Relaxed structures: VPt3

The outermost plane of Pt on both faces of a (001) film of VPt3 was replaced by Ni, Rh or Pd. The film has 16 atoms in its cell. They relaxed, at the in-plane lattice that an earlier step gave it.

A (001) film of VPt3, about 9 Å thick ({0001} on the underlying hexagonal axes), spin-polarized, relaxed in PBEsol:
16
Lattice="4.7624 0 0 0 5.4365 0 0 0 19.7089" pbc="T T F"
Pt 4.042 2.742 6.546
Pt 1.585 4.077 6.497
Pt 4.042 5.413 6.546
V 1.561 1.359 6.693
Pt 2.417 0 8.747
Pt 2.417 2.718 8.747
V 0.054 4.077 8.68
Pt 0.096 1.359 8.795
Pt 1.556 4.077 10.914
Pt 3.998 0 10.962
V 1.598 1.359 11.029
Pt 3.998 2.719 10.962
V 0.091 4.077 13.016
Pt 2.373 0.023 13.162
Pt 0.067 1.359 13.212
Pt 2.373 2.695 13.162

A (001) film of VPt3, about 9 Å thick ({0001} on the underlying hexagonal axes), spin-polarized, relaxed in r2SCAN (doubtful):
16
Lattice="4.7624 0 0 0 5.4365 0 0 0 19.7089" pbc="T T F"
Pt 1.599 4.077 6.442
Pt 4.048 2.741 6.494
Pt 4.048 5.414 6.494
V 1.588 1.359 6.638
Pt 2.425 2.723 8.732
V 0.058 4.077 8.658
Pt 2.425 5.432 8.732
Pt 0.094 1.359 8.786
Pt 1.558 4.077 10.923
Pt 3.989 0.005 10.976
Pt 3.989 2.714 10.976
V 1.594 1.359 11.051
V 0.064 4.077 13.071
Pt 2.367 0.023 13.215
Pt 2.367 2.695 13.215
Pt 0.053 1.359 13.267

A (001) film of VPt3, about 9 Å thick ({0001} on the underlying hexagonal axes), with Ni for the outermost Pt, spin-polarized, relaxed in PBEsol:
16
Lattice="4.7624 0 0 0 5.4365 0 0 0 19.7138" pbc="T T F"
Ni 1.462 4.077 6.741
V 1.437 1.359 6.781
Ni 4.163 2.797 6.773
Ni 4.163 5.358 6.773
Pt 2.439 2.735 8.681
V 0.066 4.077 8.701
Pt 2.439 5.419 8.681
Pt 0.068 1.359 8.812
Pt 1.584 4.077 10.902
Pt 3.975 0.017 11.033
V 1.586 1.359 11.013
Pt 3.975 2.701 11.033
Ni 2.252 0.079 12.94
Ni 2.252 2.639 12.94
V 0.215 4.077 12.933
Ni 0.19 1.359 12.973

A (001) film of VPt3, about 9 Å thick ({0001} on the underlying hexagonal axes), with Ni for the outermost Pt, spin-polarized, relaxed in r2SCAN (doubtful):
16
Lattice="4.7624 0 0 0 5.4365 0 0 0 19.7138" pbc="T T F"
V 1.504 1.359 6.675
Ni 4.117 2.854 6.745
Ni 1.448 4.077 6.721
Ni 4.117 5.301 6.745
Pt 0.038 1.359 8.748
Pt 2.425 2.742 8.684
V 0.057 4.077 8.729
Pt 2.425 5.413 8.684
Pt 3.989 0.024 11.03
V 1.595 1.359 10.985
Pt 3.989 2.695 11.03
Pt 1.614 4.077 10.966
Ni 2.298 0.135 12.968
Ni 0.204 1.359 12.993
Ni 2.298 2.583 12.968
V 0.148 4.077 13.039

A (001) film of VPt3, about 9 Å thick ({0001} on the underlying hexagonal axes), with Rh for the outermost Pt, relaxed in PBEsol:
16
Lattice="4.7624 0 0 0 5.4365 0 0 0 19.7138" pbc="T T F"
Rh 4.097 2.748 6.642
Rh 1.572 4.077 6.574
Rh 4.097 5.406 6.642
V 1.529 1.359 6.717
V 0.042 4.077 8.644
Pt 2.405 2.732 8.737
Pt 2.405 5.423 8.737
Pt 0.048 1.359 8.761
Pt 4.009 0.014 10.977
Pt 4.009 2.705 10.977
Pt 1.604 4.077 10.952
V 1.61 1.359 11.07
V 0.123 4.077 12.997
Rh 2.318 0.03 13.072
Rh 0.08 1.359 13.14
Rh 2.318 2.688 13.072

A (001) film of VPt3, about 9 Å thick ({0001} on the underlying hexagonal axes), with Rh for the outermost Pt, relaxed in r2SCAN:
16
Lattice="4.7624 0 0 0 5.4365 0 0 0 19.7138" pbc="T T F"
Rh 1.589 4.077 6.526
Rh 4.115 2.745 6.606
Rh 4.115 5.409 6.606
V 1.522 1.359 6.698
V 0.051 4.077 8.609
Pt 2.409 2.734 8.721
Pt 2.409 5.421 8.721
Pt 0.049 1.359 8.756
Pt 4.005 0.015 10.993
Pt 4.005 2.703 10.993
Pt 1.603 4.077 10.957
V 1.601 1.359 11.104
V 0.13 4.077 13.016
Rh 2.3 0.027 13.108
Rh 2.3 2.691 13.108
Rh 0.063 1.359 13.188

A (001) film of VPt3, about 9 Å thick ({0001} on the underlying hexagonal axes), with Pd for the outermost Pt, spin-polarized, relaxed in PBEsol:
16
Lattice="4.7624 0 0 0 5.4365 0 0 0 19.7138" pbc="T T F"
Pd 4.046 2.727 6.547
Pd 1.598 4.077 6.511
Pd 4.046 5.428 6.547
V 1.578 1.359 6.736
Pt 2.421 2.725 8.742
V 0.051 4.077 8.713
Pt 2.421 5.43 8.742
Pt 0.095 1.359 8.786
Pt 1.557 4.077 10.928
Pt 3.993 0.007 10.972
V 1.601 1.359 11
Pt 3.993 2.712 10.972
V 0.074 4.077 12.978
Pd 2.369 0.009 13.167
Pd 0.054 1.359 13.203
Pd 2.369 2.709 13.167

A (001) film of VPt3, about 9 Å thick ({0001} on the underlying hexagonal axes), with Pd for the outermost Pt, spin-polarized, relaxed in r2SCAN (doubtful):
16
Lattice="4.7624 0 0 0 5.4365 0 0 0 19.7138" pbc="T T F"
Pd 1.651 4.077 6.444
Pd 4.08 2.724 6.479
Pd 4.08 5.431 6.479
V 1.663 1.359 6.677
Pt 2.437 2.731 8.722
V 0.053 4.077 8.715
Pt 2.437 5.424 8.722
Pt 0.09 1.359 8.767
Pt 1.562 4.077 10.947
Pt 3.978 0.012 10.992
V 1.599 1.359 10.999
Pt 3.978 2.706 10.992
V 4.751 4.077 13.037
Pd 2.334 0.006 13.234
Pd 2.334 2.712 13.234
Pd 0.001 1.359 13.27
